Relaxed surfaces of BeSnCu2Te4 (I-42m)

Miller indices refer to the conventional cell with roughly a = 6.0 Å, c = 11.9 Å. A slab's termination, or an adsorbate's site, needn't be the most stable one. Unless it was free, the lattice is the bulk crystal's, which may come from another functional.

A (001) slab (3 Be, 6 Cu, 3 Sn and 12 Te atoms), relaxed in r2SCAN+rVV10:
24
Lattice="5.9561 0 0 0 5.9561 0 0 0 32.2829" pbc="T T F"
Cu 0 2.978 8.331
Te 4.129 1.452 8.527
Te 1.827 4.504 8.527
Sn 0 0 10.121
Be 2.978 2.978 10.128
Te 1.621 1.654 11.725
Te 4.335 4.302 11.725
Cu 2.978 0 13.112
Cu 0 2.978 13.166
Te 4.608 1.336 14.564
Te 1.348 4.62 14.564
Be 0 0 16.141
Sn 2.978 2.978 16.141
Te 1.348 1.336 17.719
Te 4.608 4.62 17.719
Cu 0 2.978 19.117
Cu 2.978 0 19.171
Te 4.335 1.654 20.558
Te 1.621 4.302 20.558
Sn 0 0 22.162
Be 2.978 2.978 22.154
Te 1.827 1.452 23.756
Te 4.129 4.504 23.756
Cu 0 2.978 23.951

A (001) slab (3 Be, 6 Cu, 3 Sn and 12 Te atoms), relaxed in r2SCAN+rVV10 with the first 12 atoms held:
24
Lattice="5.9561 0 0 0 5.9561 0 0 0 30.8599" pbc="T T F"
Te 1.34 1.34 11.718
Te 4.616 4.616 11.718
Cu 2.978 0 13.141
Cu 0 2.978 13.141
Te 4.318 1.638 14.564
Te 1.638 4.318 14.564
Sn 0 0 16.141
Be 2.978 2.978 16.141
Te 1.638 1.638 17.719
Te 4.318 4.318 17.719
Cu 2.978 0 19.142
Cu 0 2.978 19.142
Cu 2.978 0 7.491
Cu 0 2.978 7.491
Te 4.749 1.207 8.465
Te 1.207 4.749 8.465
Sn 2.978 2.978 10.045
Be 0 0 10.245
Te 4.603 1.353 20.55
Te 1.353 4.603 20.55
Be 0 0 22.172
Sn 2.978 2.978 22.202
Te 1.347 1.347 23.712
Te 4.609 4.609 23.712

A (112) slab (3 Be, 6 Cu, 3 Sn and 12 Te atoms), relaxed in r2SCAN+rVV10 with the first 8 atoms held:
24
Lattice="7.3314 0 0 0 8.4231 0 0 0 22.1649" pbc="T T F"
Te 2.622 4.212 10.587
Te 6.04 1.895 10.671
Te 6.04 6.529 10.671
Te 2.38 0 10.933
Be 0 0 11.578
Cu 3.666 2.106 11.578
Sn 0 4.212 11.578
Cu 3.666 6.317 11.578
Te 1.174 2.293 7.13
Te 1.174 6.13 7.13
Te 5.056 0 7.201
Te 4.751 4.212 7.451
Sn 2.43 0 8.113
Cu 6.109 2.157 8.108
Be 2.401 4.212 8.124
Cu 6.109 6.266 8.108
Te 0.03 0 14.014
Te 3.682 2.185 14.17
Te 3.682 6.239 14.17
Cu 1.222 2.125 14.435
Be 4.837 4.212 14.439
Cu 1.222 6.298 14.435
Te 7.213 4.212 14.496
Sn 4.98 0 15.619

A (110) slab (3 Be, 6 Cu, 3 Sn and 12 Te atoms), relaxed in r2SCAN+rVV10 with the first 8 atoms held:
24
Lattice="7.3314 0 0 -2.4926 6.8946 0 0 0 25.0201" pbc="T T F"
Sn 0 0 11.352
Te 0.04 2.803 11.352
Be 2.419 3.447 11.352
Te 2.216 5.904 11.352
Te 3.711 2.541 13.246
Cu 3.666 0 13.457
Cu -1.246 3.447 13.457
Te -1.201 5.988 13.669
Sn 2.625 3.303 6.888
Te -0.187 2.56 7.043
Te 2.367 6.2 7.043
Be 6.925 0.285 7.666
Te -1.221 6.002 9.011
Cu 3.687 0.011 9.211
Cu 6.082 3.424 9.211
Te 3.677 2.565 9.473
Te -0.163 2.439 15.537
Te 2.49 6.218 15.537
Sn 2.471 3.411 15.618
Be -2.436 6.855 15.662
Cu 3.311 0.238 17.144
Cu 5.741 3.7 17.144
Te -1.392 6.122 17.664
Te 3.652 2.582 17.958

A (111) slab (6 Be, 12 Cu, 6 Sn and 24 Te atoms), relaxed in r2SCAN+rVV10 with the first 19 atoms held:
48
Lattice="8.4231 0 0 -4.2116 12.7194 0 0 0 25.8789" pbc="T T F"
Be 0 7.057 10.791
Sn 4.212 7.057 10.791
Te 4.212 2.256 11.114
Te 0 2.116 11.513
Cu 2.106 3.528 11.784
Cu 6.317 3.528 11.784
Te -2.317 11.231 12.256
Te 2.317 11.231 12.256
Be 0 0 12.778
Sn 4.212 0 12.778
Te 0 7.918 13.101
Te 4.212 7.778 13.5
Cu -2.106 9.191 13.771
Cu 2.106 9.191 13.771
Te 2.317 4.174 14.243
Te 6.106 4.174 14.243
Sn 0 5.662 14.765
Be 4.212 5.662 14.765
Te 0 0.861 15.088
Te 0 3.432 7.103
Te 4.212 3.194 7.313
Cu 2.12 4.23 8.176
Cu 6.303 4.23 8.176
Te -1.907 12.522 8.224
Te 1.907 12.522 8.224
Sn 0 1.251 8.81
Be 4.212 1.294 8.796
Te 4.212 9.266 9.15
Te 0 9.065 9.493
Cu -2.072 10.505 9.801
Cu 2.072 10.505 9.801
Te 1.903 5.568 10.27
Te 6.52 5.568 10.27
Te 4.212 0.74 15.502
Cu 2.081 2.161 15.825
Cu 6.342 2.161 15.825
Be 0 11.147 16.163
Te -2.031 9.95 16.26
Te 2.031 9.95 16.26
Te 4.212 6.345 17.081
Cu -2.066 7.608 17.119
Cu 2.066 7.608 17.119
Sn 4.212 11.702 17.266
Te 0 6.254 17.552
Be 0 3.864 18.104
Te 1.996 2.618 18.339
Te 6.427 2.618 18.339
Sn 4.212 4.32 19.164

A (102) slab (5 Be, 10 Cu, 5 Sn and 20 Te atoms), relaxed in r2SCAN+rVV10:
40
Lattice="5.9561 0 0 0 16.9099 0 0 0 23.0556" pbc="T T F"
Sn 0.177 4.233 7.064
Te 4.584 10.726 7.081
Te 4.287 6.385 7.201
Te 4.673 14.741 7.168
Te 4.224 2.102 7.323
Cu 5.501 8.48 7.811
Cu 5.553 0.063 7.904
Be 5.628 12.749 7.873
Te 1.749 0.093 9.222
Cu 3.235 14.884 9.251
Be 3.06 2.224 9.435
Cu 3.058 6.281 9.426
Sn 3.03 10.58 9.377
Te 1.508 12.948 9.395
Te 1.417 8.283 9.456
Te 1.612 4.192 9.574
Te 4.678 6.456 11.397
Sn 0.133 0.064 11.528
Te 4.392 2.305 11.502
Be 0.099 8.518 11.528
Cu 0.044 12.751 11.47
Cu 0.044 4.286 11.586
Te 4.392 14.732 11.553
Te 4.678 10.58 11.659
Te 1.612 12.844 13.481
Te 1.417 8.754 13.6
Cu 3.058 10.756 13.629
Be 3.06 14.813 13.62
Te 1.508 4.089 13.66
Sn 3.03 6.457 13.679
Te 1.749 0.034 13.834
Cu 3.235 2.153 13.805
Cu 5.553 0.065 15.152
Be 5.628 4.288 15.182
Cu 5.501 8.557 15.244
Te 4.224 14.935 15.733
Te 4.673 2.296 15.888
Te 4.287 10.652 15.855
Te 4.584 6.311 15.975
Sn 0.177 12.803 15.992

A (211) slab (4 Be, 8 Cu, 4 Sn and 16 Te atoms), relaxed in r2SCAN+rVV10 with the first 12 atoms held:
32
Lattice="7.3314 0 0 0.0733 11.1666 0 0 0 24.5687" pbc="T T F"
Cu 6.158 5.591 10.39
Te 3.784 6.51 10.537
Be 4.912 1.604 11.041
Te 2.532 2.201 11.284
Cu 3.739 8.784 11.691
Te 1.365 9.544 12.228
Sn 2.493 4.797 12.341
Te 7.202 5.714 12.714
Cu 1.246 0.81 12.991
Te 6.203 1.729 13.137
Be 0.073 7.99 13.641
Te 5.025 8.587 13.884
Te 2.194 4.24 7.351
Te 0.96 0.086 7.656
Sn 4.227 2.33 7.665
Cu 3.288 0.028 8.338
Te 7.323 7.031 8.567
Cu 1.357 2.316 8.949
Be 2.102 6.005 8.895
Te 6.195 3.138 9.605
Sn 0.178 9.576 9.69
Te 4.851 10.479 10.162
Cu 6.204 3.99 14.329
Te 3.748 4.796 14.873
Sn 5.183 0.007 15.005
Cu 3.217 7.306 15.058
Te 2.48 0.792 15.301
Be 2.184 3.109 15.611
Te 0.981 8.046 15.863
Cu 0.658 10.511 16.22
Te 0.097 3.634 16.561
Te 6.489 1.047 17.341
